Relaxed structures from a DFT study of SiI2 adsorbed on Si-terminated C49-TiSi2(021) (axes a < c < b)

They can include metastable forms and reference structures, such as a clean host or a free molecule. Learned potentials proposed many of the starting structures, and made any amorphous part.

A slab (I2Si61Ti30), relaxed in rev-vdW-DF2 with the first 50 atoms held:
93
Lattice="11.7086 0 0 -1.6479 11.592 0 0 0 25" pbc="T T F"
Si 1.822 2.099 6
Si 10.859 4.418 6
Si 8.188 6.736 6
Si 5.517 9.055 6
Si 2.845 11.373 6
Si 8.806 2.053 6.371
Si 6.135 4.371 6.371
Si 3.464 6.689 6.371
Si 0.793 9.008 6.371
Si 9.83 11.326 6.371
Ti 7.108 0.096 7.026
Ti 4.437 2.414 7.026
Ti 1.766 4.732 7.026
Ti -0.906 7.051 7.026
Ti 8.132 9.369 7.026
Ti 11.299 2.226 7.299
Ti 8.627 4.544 7.299
Ti 5.956 6.863 7.299
Ti 3.285 9.181 7.299
Ti 0.614 11.499 7.299
Si 9.6 0.269 7.954
Si 6.929 2.587 7.954
Si 4.258 4.906 7.954
Si 1.586 7.224 7.954
Si -1.085 9.543 7.954
Si 4.876 0.222 8.325
Si 2.205 2.541 8.325
Si -0.466 4.859 8.325
Si 8.571 7.177 8.325
Si 5.9 9.496 8.325
Si 0.732 0.844 9.162
Si 9.77 3.162 9.162
Si 7.098 5.481 9.162
Si 4.427 7.799 9.162
Si 1.756 10.117 9.162
Si 7.717 0.797 9.533
Si 5.045 3.115 9.533
Si 2.374 5.434 9.533
Si -0.297 7.752 9.533
Si 8.74 10.07 9.533
Ti 3.347 1.158 10.188
Ti 0.676 3.477 10.188
Ti 9.713 5.795 10.188
Ti 7.042 8.114 10.188
Ti 4.371 10.432 10.188
Ti 10.209 0.97 10.46
Ti 7.538 3.289 10.46
Ti 4.866 5.607 10.46
Ti 2.195 7.926 10.46
Ti -0.476 10.244 10.46
Si 5.846 1.334 11.136
Si 3.18 3.658 11.13
Si 9.528 8.301 11.14
Si 0.478 5.991 11.165
Si 6.88 10.578 11.164
Si 1.149 1.319 11.497
Si 10.164 3.576 11.473
Si 7.479 5.928 11.485
Si 4.809 8.283 11.487
Si 2.184 10.597 11.505
Si 8.691 1.878 12.314
Si 6.025 4.253 12.344
Si 3.324 6.573 12.314
Si 0.728 8.902 12.319
Si 9.731 11.227 12.313
Si 3.935 1.831 12.806
Si 1.292 4.142 12.817
Si 4.953 11.1 12.803
Si 10.208 6.524 12.877
Si 7.654 8.697 12.92
Ti 11.258 2.136 13.324
Ti 8.58 4.397 13.269
Ti 5.812 6.825 13.267
Ti 3.24 9.124 13.348
Ti 0.587 11.466 13.302
Ti 6.461 2.059 13.609
Ti 3.803 4.375 13.614
Ti 10.231 9.088 13.576
Ti 7.494 11.283 13.633
Ti 1.087 6.702 13.656
Si 11.017 4.597 14.142
Si 5.776 9.395 14.348
Si 4.81 0.138 14.366
Si 2.146 2.436 14.369
Si 8.886 2.104 14.632
Si 7.996 6.5 14.576
Si 3.54 6.783 14.623
Si 0.904 9.163 14.634
Si 9.96 11.466 14.631
Si 6.28 4.55 14.677
Si 9.177 8.21 15.619
I 0.131 5.744 16.283
I 8.57 8.661 17.967

A slab (I2Si61Ti30), relaxed in rev-vdW-DF2 with the first 50 atoms held:
93
Lattice="11.7086 0 0 -1.6479 11.592 0 0 0 25" pbc="T T F"
Si 1.822 2.099 6
Si 10.859 4.418 6
Si 8.188 6.736 6
Si 5.517 9.055 6
Si 2.845 11.373 6
Si 8.806 2.053 6.371
Si 6.135 4.371 6.371
Si 3.464 6.689 6.371
Si 0.793 9.008 6.371
Si 9.83 11.326 6.371
Ti 7.108 0.096 7.026
Ti 4.437 2.414 7.026
Ti 1.766 4.732 7.026
Ti -0.906 7.051 7.026
Ti 8.132 9.369 7.026
Ti 11.299 2.226 7.299
Ti 8.627 4.544 7.299
Ti 5.956 6.863 7.299
Ti 3.285 9.181 7.299
Ti 0.614 11.499 7.299
Si 9.6 0.269 7.954
Si 6.929 2.587 7.954
Si 4.258 4.906 7.954
Si 1.586 7.224 7.954
Si -1.085 9.543 7.954
Si 4.876 0.222 8.325
Si 2.205 2.541 8.325
Si -0.466 4.859 8.325
Si 8.571 7.177 8.325
Si 5.9 9.496 8.325
Si 0.732 0.844 9.162
Si 9.77 3.162 9.162
Si 7.098 5.481 9.162
Si 4.427 7.799 9.162
Si 1.756 10.117 9.162
Si 7.717 0.797 9.533
Si 5.045 3.115 9.533
Si 2.374 5.434 9.533
Si -0.297 7.752 9.533
Si 8.74 10.07 9.533
Ti 3.347 1.158 10.188
Ti 0.676 3.477 10.188
Ti 9.713 5.795 10.188
Ti 7.042 8.114 10.188
Ti 4.371 10.432 10.188
Ti 10.209 0.97 10.46
Ti 7.538 3.289 10.46
Ti 4.866 5.607 10.46
Ti 2.195 7.926 10.46
Ti -0.476 10.244 10.46
Si 5.85 1.335 11.136
Si 3.17 3.662 11.136
Si 0.501 5.972 11.137
Si 9.538 8.291 11.134
Si 6.865 10.61 11.137
Si 1.118 1.303 11.491
Si 10.183 3.634 11.516
Si 7.518 5.964 11.513
Si 4.836 8.275 11.516
Si 2.156 10.564 11.491
Si 8.71 1.945 12.326
Si 6.048 4.27 12.305
Si 3.371 6.578 12.326
Si 0.696 8.88 12.318
Si 9.717 11.212 12.318
Si 3.929 1.829 12.76
Si 1.255 4.178 12.822
Si 10.291 6.457 12.816
Si 7.616 8.779 12.816
Si 4.983 11.104 12.822
Ti 8.579 4.493 13.336
Ti 5.912 6.808 13.336
Ti 0.543 11.418 13.265
Ti 11.259 2.171 13.363
Ti 3.236 9.134 13.363
Ti 6.46 2.072 13.589
Ti 3.814 4.369 13.589
Ti 1.123 6.683 13.62
Ti 10.159 9.007 13.61
Ti 7.482 11.326 13.62
Si 4.704 0.077 14.306
Si 2.086 2.35 14.306
Si -0.549 4.761 14.37
Si 8.492 7.087 14.364
Si 5.814 9.4 14.37
Si 8.885 2.149 14.641
Si 6.218 4.466 14.618
Si 3.549 6.781 14.641
Si 0.867 9.111 14.641
Si 9.921 11.414 14.642
Si 3.496 1.33 15.953
I 0.509 11.379 17.461
I 4.707 2.726 17.661

A slab (I2Si61Ti30), relaxed in rev-vdW-DF2 with the first 50 atoms held:
93
Lattice="11.7086 0 0 -1.6479 11.592 0 0 0 25" pbc="T T F"
Si 1.822 2.099 6
Si 10.859 4.418 6
Si 8.188 6.736 6
Si 5.517 9.055 6
Si 2.845 11.373 6
Si 8.806 2.053 6.371
Si 6.135 4.371 6.371
Si 3.464 6.689 6.371
Si 0.793 9.008 6.371
Si 9.83 11.326 6.371
Ti 7.108 0.096 7.026
Ti 4.437 2.414 7.026
Ti 1.766 4.732 7.026
Ti -0.906 7.051 7.026
Ti 8.132 9.369 7.026
Ti 11.299 2.226 7.299
Ti 8.627 4.544 7.299
Ti 5.956 6.863 7.299
Ti 3.285 9.181 7.299
Ti 0.614 11.499 7.299
Si 9.6 0.269 7.954
Si 6.929 2.587 7.954
Si 4.258 4.906 7.954
Si 1.586 7.224 7.954
Si -1.085 9.543 7.954
Si 4.876 0.222 8.325
Si 2.205 2.541 8.325
Si -0.466 4.859 8.325
Si 8.571 7.177 8.325
Si 5.9 9.496 8.325
Si 0.732 0.844 9.162
Si 9.77 3.162 9.162
Si 7.098 5.481 9.162
Si 4.427 7.799 9.162
Si 1.756 10.117 9.162
Si 7.717 0.797 9.533
Si 5.045 3.115 9.533
Si 2.374 5.434 9.533
Si -0.297 7.752 9.533
Si 8.74 10.07 9.533
Ti 3.347 1.158 10.188
Ti 0.676 3.477 10.188
Ti 9.713 5.795 10.188
Ti 7.042 8.114 10.188
Ti 4.371 10.432 10.188
Ti 10.209 0.97 10.46
Ti 7.538 3.289 10.46
Ti 4.866 5.607 10.46
Ti 2.195 7.926 10.46
Ti -0.476 10.244 10.46
Si 5.845 1.338 11.132
Si 3.179 3.655 11.13
Si 9.538 8.299 11.13
Si 6.868 10.611 11.131
Si 0.497 5.969 11.155
Si 1.158 1.319 11.509
Si 10.172 3.627 11.502
Si 7.508 5.968 11.509
Si 4.845 8.28 11.517
Si 2.173 10.599 11.517
Si 6.038 4.266 12.314
Si 3.376 6.583 12.323
Si 0.7 8.906 12.323
Si 9.741 11.216 12.314
Si 8.731 1.965 12.39
Si 3.927 1.821 12.802
Si 1.29 4.119 12.812
Si 10.262 6.494 12.812
Si 7.616 8.781 12.801
Si 4.951 11.101 12.793
Ti 11.28 2.156 13.297
Ti 8.56 4.516 13.299
Ti 5.912 6.802 13.342
Ti 3.244 9.133 13.339
Ti 0.56 11.448 13.342
Ti 6.459 2.045 13.594
Ti 3.794 4.357 13.619
Ti 1.137 6.707 13.606
Ti 10.146 9.007 13.618
Ti 7.481 11.318 13.591
Si -0.526 4.788 14.285
Si 4.802 0.134 14.356
Si 2.147 2.41 14.36
Si 8.449 7.102 14.36
Si 5.823 9.409 14.355
Si 6.229 4.441 14.636
Si 3.551 6.782 14.638
Si 0.872 9.107 14.638
Si 9.886 11.43 14.637
Si 8.821 2.064 14.771
Si 10.147 3.572 15.986
I 8.736 4.98 17.537
I 0.002 2.37 17.563

A slab (I2Si61Ti30), relaxed in rev-vdW-DF2 with the first 50 atoms held:
93
Lattice="11.7086 0 0 -1.6479 11.592 0 0 0 25" pbc="T T F"
Si 1.822 2.099 6
Si 10.859 4.418 6
Si 8.188 6.736 6
Si 5.517 9.055 6
Si 2.845 11.373 6
Si 8.806 2.053 6.371
Si 6.135 4.371 6.371
Si 3.464 6.689 6.371
Si 0.793 9.008 6.371
Si 9.83 11.326 6.371
Ti 7.108 0.096 7.026
Ti 4.437 2.414 7.026
Ti 1.766 4.732 7.026
Ti -0.906 7.051 7.026
Ti 8.132 9.369 7.026
Ti 11.299 2.226 7.299
Ti 8.627 4.544 7.299
Ti 5.956 6.863 7.299
Ti 3.285 9.181 7.299
Ti 0.614 11.499 7.299
Si 9.6 0.269 7.954
Si 6.929 2.587 7.954
Si 4.258 4.906 7.954
Si 1.586 7.224 7.954
Si -1.085 9.543 7.954
Si 4.876 0.222 8.325
Si 2.205 2.541 8.325
Si -0.466 4.859 8.325
Si 8.571 7.177 8.325
Si 5.9 9.496 8.325
Si 0.732 0.844 9.162
Si 9.77 3.162 9.162
Si 7.098 5.481 9.162
Si 4.427 7.799 9.162
Si 1.756 10.117 9.162
Si 7.717 0.797 9.533
Si 5.045 3.115 9.533
Si 2.374 5.434 9.533
Si -0.297 7.752 9.533
Si 8.74 10.07 9.533
Ti 3.347 1.158 10.188
Ti 0.676 3.477 10.188
Ti 9.713 5.795 10.188
Ti 7.042 8.114 10.188
Ti 4.371 10.432 10.188
Ti 10.209 0.97 10.46
Ti 7.538 3.289 10.46
Ti 4.866 5.607 10.46
Ti 2.195 7.926 10.46
Ti -0.476 10.244 10.46
Si 5.843 1.332 11.133
Si 3.179 3.655 11.127
Si 0.501 5.981 11.145
Si 9.531 8.301 11.12
Si 6.869 10.598 11.145
Si 1.144 1.312 11.501
Si 10.152 3.586 11.488
Si 7.47 5.926 11.482
Si 4.826 8.271 11.502
Si 2.175 10.592 11.506
Si 8.688 1.897 12.317
Si 6.012 4.244 12.323
Si 3.344 6.574 12.32
Si 0.716 8.898 12.319
Si 9.73 11.213 12.318
Si 3.926 1.821 12.806
Si 1.299 4.132 12.82
Si 10.246 6.513 12.819
Si 4.946 11.092 12.806
Si 7.634 8.751 12.862
Ti 11.258 2.125 13.34
Ti 8.543 4.443 13.29
Ti 5.86 6.809 13.314
Ti 3.241 9.119 13.341
Ti 0.572 11.453 13.319
Ti 6.452 2.046 13.611
Ti 3.792 4.363 13.613
Ti 1.098 6.698 13.633
Ti 10.205 9.048 13.573
Ti 7.483 11.299 13.617
Si 11.006 4.588 14.115
Si 4.798 0.129 14.366
Si 2.141 2.428 14.377
Si 8.276 6.835 14.384
Si 5.796 9.4 14.364
Si 8.874 2.125 14.634
Si 6.228 4.484 14.644
Si 3.554 6.784 14.628
Si 0.904 9.171 14.629
Si 9.934 11.424 14.64
Si 9.667 8.067 15.81
I -0.003 5.918 16.293
I 8.872 8.396 18.125

A slab (I2Si61Ti30), relaxed in rev-vdW-DF2 with the first 50 atoms held:
93
Lattice="11.7086 0 0 -1.6479 11.592 0 0 0 25" pbc="T T F"
Si 1.822 2.099 6
Si 10.859 4.418 6
Si 8.188 6.736 6
Si 5.517 9.055 6
Si 2.845 11.373 6
Si 8.806 2.053 6.371
Si 6.135 4.371 6.371
Si 3.464 6.689 6.371
Si 0.793 9.008 6.371
Si 9.83 11.326 6.371
Ti 7.108 0.096 7.026
Ti 4.437 2.414 7.026
Ti 1.766 4.732 7.026
Ti -0.906 7.051 7.026
Ti 8.132 9.369 7.026
Ti 11.299 2.226 7.299
Ti 8.627 4.544 7.299
Ti 5.956 6.863 7.299
Ti 3.285 9.181 7.299
Ti 0.614 11.499 7.299
Si 9.6 0.269 7.954
Si 6.929 2.587 7.954
Si 4.258 4.906 7.954
Si 1.586 7.224 7.954
Si -1.085 9.543 7.954
Si 4.876 0.222 8.325
Si 2.205 2.541 8.325
Si -0.466 4.859 8.325
Si 8.571 7.177 8.325
Si 5.9 9.496 8.325
Si 0.732 0.844 9.162
Si 9.77 3.162 9.162
Si 7.098 5.481 9.162
Si 4.427 7.799 9.162
Si 1.756 10.117 9.162
Si 7.717 0.797 9.533
Si 5.045 3.115 9.533
Si 2.374 5.434 9.533
Si -0.297 7.752 9.533
Si 8.74 10.07 9.533
Ti 3.347 1.158 10.188
Ti 0.676 3.477 10.188
Ti 9.713 5.795 10.188
Ti 7.042 8.114 10.188
Ti 4.371 10.432 10.188
Ti 10.209 0.97 10.46
Ti 7.538 3.289 10.46
Ti 4.866 5.607 10.46
Ti 2.195 7.926 10.46
Ti -0.476 10.244 10.46
Si 5.843 1.332 11.133
Si 3.179 3.655 11.127
Si 0.501 5.981 11.145
Si 9.532 8.301 11.12
Si 6.869 10.598 11.145
Si 1.144 1.312 11.501
Si 10.152 3.586 11.488
Si 7.47 5.926 11.482
Si 4.826 8.271 11.502
Si 2.175 10.592 11.507
Si 8.688 1.897 12.317
Si 6.013 4.245 12.323
Si 3.344 6.574 12.32
Si 0.716 8.897 12.321
Si 9.731 11.213 12.319
Si 3.926 1.821 12.805
Si 1.298 4.132 12.82
Si 10.246 6.513 12.82
Si 4.946 11.092 12.806
Si 7.634 8.752 12.861
Ti 11.258 2.125 13.341
Ti 8.543 4.444 13.292
Ti 5.86 6.809 13.314
Ti 3.241 9.119 13.342
Ti 0.572 11.453 13.319
Ti 6.452 2.047 13.61
Ti 3.793 4.363 13.612
Ti 1.098 6.697 13.633
Ti 10.203 9.045 13.573
Ti 7.483 11.3 13.617
Si 11.007 4.589 14.116
Si 4.799 0.13 14.366
Si 2.142 2.428 14.376
Si 8.276 6.839 14.383
Si 5.797 9.4 14.364
Si 8.875 2.126 14.634
Si 6.228 4.485 14.645
Si 3.555 6.784 14.628
Si 0.904 9.173 14.63
Si 9.934 11.421 14.641
Si 9.662 8.074 15.81
I 0.003 5.913 16.291
I 8.871 8.403 18.125
